Relaxed structures from a DFT study of these cases:
- the etch step (*O)(*Si)(*SiH)SiH + F2(g) → (*O)(*SiH)SiHF + *SiF (F2 breaking the Si-Si back bond; O inserted in one of its back bonds) on Si(100)-(2×1), with one H on each dimer atom
- the etch step F2(g) → F (on a further Si) + F (on the site's own Si), with the surface's Si-Si (the named bond) parted (the first reaction of F2 near the Si-Si back bond of (*O)(*Si)(*SiH)SiH; O inserted in one of its back bonds) on Si(100)-(2×1), with one H on each dimer atom

They can include metastable forms, forms that only their symmetry keeps from distorting, and reference structures, such as a clean host or a free molecule. Many lattices were held, and may come from another functional. Learned potentials proposed many of the starting structures, and made any amorphous part.

A slab (2 F, 24 H, 1 O and 56 Si atoms), relaxed in r2SCAN+rVV10 with the first 32 atoms held:
83
Lattice="10.8715 0 0 0 10.8715 0 0 0 25" pbc="T T F"
H 0.806 0.806 6.005
H 6.239 0.804 6
H 1.912 1.912 6.005
H 7.35 1.914 6
H 3.524 3.524 6.005
H 8.957 3.522 6
H 4.63 4.63 6.005
H 10.068 4.632 6
H 0.804 6.239 6
H 6.242 6.242 6.005
H 7.348 7.348 6.005
H 1.914 7.35 6
H 3.522 8.957 6
H 8.959 8.959 6.005
H 4.632 10.068 6
H 10.066 10.066 6.005
Si 0 0 6.928
Si 5.436 0 6.928
Si 2.718 2.718 6.928
Si 8.154 2.718 6.928
Si 0 5.436 6.928
Si 5.436 5.436 6.928
Si 2.718 8.154 6.928
Si 8.154 8.154 6.928
Si 4.077 1.359 8.287
Si 9.513 1.359 8.287
Si 1.359 4.077 8.287
Si 6.795 4.077 8.287
Si 4.077 6.795 8.287
Si 9.513 6.795 8.287
Si 1.359 9.513 8.287
Si 6.795 9.513 8.287
Si 2.718 0.002 9.638
Si 5.467 2.686 9.63
Si 8.18 5.405 9.648
Si 2.686 5.472 9.633
Si 0.004 8.149 9.636
Si 5.409 8.169 9.637
Si 8.148 0.013 9.656
Si 10.868 2.721 9.659
Si 4.054 4.055 10.873
Si 6.794 6.801 10.928
Si 1.324 1.312 10.983
Si 4.074 9.528 11.039
Si 9.563 9.55 10.96
Si 6.801 1.36 11.076
Si 9.533 4.077 11.078
Si 1.34 6.812 11.055
Si 2.721 2.722 12.22
Si 5.443 5.328 12.224
Si 8.163 8.171 12.213
Si 2.636 8.235 12.439
Si 0.14 10.724 12.389
Si 8.195 2.7 12.467
Si 10.865 5.476 12.482
Si 5.413 10.866 12.45
Si 4.333 6.958 13.411
Si 9.636 1.257 13.675
Si 3.983 1.411 13.699
Si 1.448 4.041 13.685
Si 6.768 4.12 13.737
Si 9.425 6.909 13.726
Si 6.874 9.463 13.676
Si 1.496 9.388 14.206
O 2.569 4.906 14.616
Si 0.483 2.273 14.933
Si 7.649 5.952 14.934
Si 5.958 7.659 14.932
Si 8.635 10.407 14.942
Si 2.2 0.609 15.027
Si 5.203 2.922 15.01
Si 10.278 8.674 15.035
F 2.409 8.515 15.337
Si 3.519 4.334 15.844
H 5.857 2.232 16.162
H 0.06 2.685 16.305
H 8.006 5.585 16.334
H 5.46 8.084 16.263
H 8.191 10.806 16.31
H 2.683 0.491 16.437
H 10.4 8.203 16.448
F 4.154 5.631 16.53
H 2.656 3.688 16.861

A slab (2 F, 24 H, 1 O and 56 Si atoms), relaxed in r2SCAN+rVV10 with the first 32 atoms held:
83
Lattice="10.8715 0 0 0 10.8715 0 0 0 25" pbc="T T F"
H 0.806 0.806 6.005
H 6.239 0.804 6
H 1.912 1.912 6.005
H 7.35 1.914 6
H 3.524 3.524 6.005
H 8.957 3.522 6
H 4.63 4.63 6.005
H 10.068 4.632 6
H 0.804 6.239 6
H 6.242 6.242 6.005
H 7.348 7.348 6.005
H 1.914 7.35 6
H 3.522 8.957 6
H 8.959 8.959 6.005
H 4.632 10.068 6
H 10.066 10.066 6.005
Si 0 0 6.928
Si 5.436 0 6.928
Si 2.718 2.718 6.928
Si 8.154 2.718 6.928
Si 0 5.436 6.928
Si 5.436 5.436 6.928
Si 2.718 8.154 6.928
Si 8.154 8.154 6.928
Si 4.077 1.359 8.287
Si 9.513 1.359 8.287
Si 1.359 4.077 8.287
Si 6.795 4.077 8.287
Si 4.077 6.795 8.287
Si 9.513 6.795 8.287
Si 1.359 9.513 8.287
Si 6.795 9.513 8.287
Si 2.729 0.006 9.612
Si 8.129 0.023 9.637
Si 5.456 2.703 9.647
Si 10.853 2.746 9.645
Si 2.696 5.454 9.642
Si 0.032 8.115 9.637
Si 5.43 8.151 9.635
Si 8.162 5.416 9.681
Si 1.354 1.359 10.922
Si 4.062 4.073 10.933
Si 9.504 9.488 10.889
Si 6.729 6.753 10.999
Si 4.108 9.561 10.976
Si 6.804 1.374 11.074
Si 9.554 4.091 11.105
Si 1.377 6.789 11.087
Si 2.746 2.687 12.249
Si 8.17 8.117 12.22
Si 10.842 10.864 12.199
Si 2.735 8.272 12.346
Si 5.299 5.414 12.377
Si 5.458 10.836 12.432
Si 8.156 2.747 12.47
Si 0.074 5.418 12.552
Si 9.54 1.248 13.684
Si 4.029 1.348 13.698
Si 9.452 6.849 13.728
Si 4.146 7.027 13.736
Si 6.92 9.44 13.682
Si 1.271 9.587 13.661
Si 1.435 3.853 13.798
Si 6.712 4.138 13.759
Si 2.203 0.451 14.92
Si 0.434 2.084 14.932
F 3.03 6.746 14.876
Si 10.384 8.652 14.916
Si 8.673 10.346 14.922
O 2.478 4.374 14.973
Si 7.654 5.945 14.957
Si 6.022 7.71 14.954
Si 5.3 2.782 15.053
H 6.073 1.985 16.052
Si 3.564 3.941 16.104
H 2.575 0.035 16.303
H 0.077 2.489 16.323
H 5.629 8.126 16.33
H 10.789 8.299 16.306
H 8.285 10.73 16.311
H 8.028 5.583 16.355
F 4.112 5.249 16.836
H 2.888 3.131 17.146
